Relaxed structures: CaI2 on PtTeSe

In the stack, the two sheets are strained by up to about 3% to share a cell.

The stack (Ca3I6Pt4Se4Te4), relaxed in r2SCAN+rVV10:
21
Lattice="7.7138 0 0 -3.8569 6.6804 0 0 0 23.9117" pbc="T T F"
Te 1.927 1.114 7.014
Te 5.785 1.112 7.015
Te 0 4.454 7.016
Te 3.859 4.453 7.014
Pt 3.855 0.001 8.418
Pt -1.928 3.339 8.418
Pt 1.93 3.341 8.417
Pt -3.857 6.68 8.416
Se 0.008 2.226 9.707
Se 3.858 2.227 9.72
Se -1.931 5.562 9.716
Se 1.921 5.573 9.712
I 2.884 0.173 13.351
I -0.983 2.398 13.362
I 2.886 4.619 13.355
Ca 0.31 0.17 15.135
Ca 4.167 2.397 15.136
Ca 0.31 4.624 15.135
I 5.453 0.169 16.921
I 1.595 2.396 16.921
I -2.261 4.624 16.921
